Relaxed crystal structures

Mg2Ga4Al (I4/mmm), relaxed in r2SCAN:
{"group": "I4/mmm", "cell": {"a": 8.645, "c": 7.004}, "sites": [["Mg", "8h", 0.2967, 0.2967, 0], ["Al", "4e", 0, 0, 0.2911], ["Ga", "16n", 0, 0.2993, 0.1839]]}

LiMg2Ga4 (I4/mmm), relaxed in r2SCAN:
{"group": "I4/mmm", "cell": {"a": 2.934, "c": 28.603}, "sites": [["Li", "2a", 0, 0, 0], ["Mg", "4e", 0, 0, 0.1389], ["Ga", "4e", 0, 0, 0.4324], ["Ga", "4e", 0, 0, 0.2859]]}

Li2MgGa4 (P63/mmc), relaxed in r2SCAN:
{"group": "P6_3/mmc", "cell": {"a": 4.332, "c": 14.07}, "sites": [["Li", "4f", "1/3", "2/3", 0.9604], ["Mg", "2d", "1/3", "2/3", 0.75], ["Ga", "4f", "1/3", "2/3", 0.1538], ["Ga", "4e", 0, 0, 0.0963]]}

Mg2ZnGa4 (I4/mmm), relaxed in r2SCAN:
{"group": "I4/mmm", "cell": {"a": 8.518, "c": 7.047}, "sites": [["Mg", "8h", 0.3007, 0.3007, 0], ["Zn", "4e", 0, 0, 0.2948], ["Ga", "16n", 0, 0.2952, 0.183]]}

Mg2InGa4 (I4/mmm), relaxed in r2SCAN:
{"group": "I4/mmm", "cell": {"a": 8.845, "c": 7.101}, "sites": [["Mg", "8h", 0.2929, 0.2929, 0], ["In", "4e", 0, 0, 0.2748], ["Ga", "16n", 0, 0.3085, 0.1813]]}

Mg2Ga4Sn (I4/mmm), relaxed in r2SCAN:
{"group": "I4/mmm", "cell": {"a": 8.996, "c": 6.955}, "sites": [["Mg", "8h", 0.2911, 0.2911, 0], ["Sn", "4e", 0, 0, 0.2724], ["Ga", "16n", 0, 0.3102, 0.1841]]}

Mg2CuGa4 (P4/mmm), relaxed in r2SCAN:
{"group": "P4/mmm", "cell": {"a": 2.928, "c": 13.932}, "sites": [["Cu", "1a", 0, 0, 0], ["Mg", "2g", 0, 0, 0.2654], ["Ga", "2h", 0.5, 0.5, 0.1149], ["Ga", "2h", 0.5, 0.5, 0.4104]]}

LiIn2Ga4 (Fmmm), relaxed in r2SCAN:
{"group": "Fmmm", "cell": {"a": 12.439, "b": 12.609, "c": 7.345}, "sites": [["Li", "8g", 0.2948, 0, 0], ["In", "8h", 0, 0.3047, 0], ["In", "8i", 0, 0, 0.2498], ["Ga", "32p", 0.1567, 0.1542, 0.1745]]}

ErIn2Ga4 (Cmmm), relaxed in r2SCAN:
{"group": "Cmmm", "cell": {"a": 4.25, "b": 33.22, "c": 4.22}, "sites": [["Ga", "2b", 0.5, 0, 0], ["Ga", "2d", 0, 0, 0.5], ["Er", "4i", 0, 0.0628, 0], ["Ga", "4j", 0, 0.4377, 0.5], ["Ga", "4i", 0, 0.373, 0], ["Ga", "4j", 0, 0.1275, 0.5], ["In", "4i", 0, 0.1878, 0], ["In", "4j", 0, 0.287, 0.5]]}

Mg2InGa4 (Imm2), relaxed in r2SCAN:
{"group": "Imm2", "cell": {"a": 8.705, "b": 8.837, "c": 7.245}, "sites": [["Mg", "8e", 0.3032, 0.2955, 0], ["In", "4d", 0, 0.3124, 0.1798], ["Ga", "2a", 0, 0, 0.3093], ["Ga", "2a", 0, 0, 0.6956], ["Ga", "4d", 0, 0.3124, 0.8005], ["Ga", "4c", 0.2849, 0, 0.1817], ["Ga", "4c", 0.2696, 0, 0.8294]]}
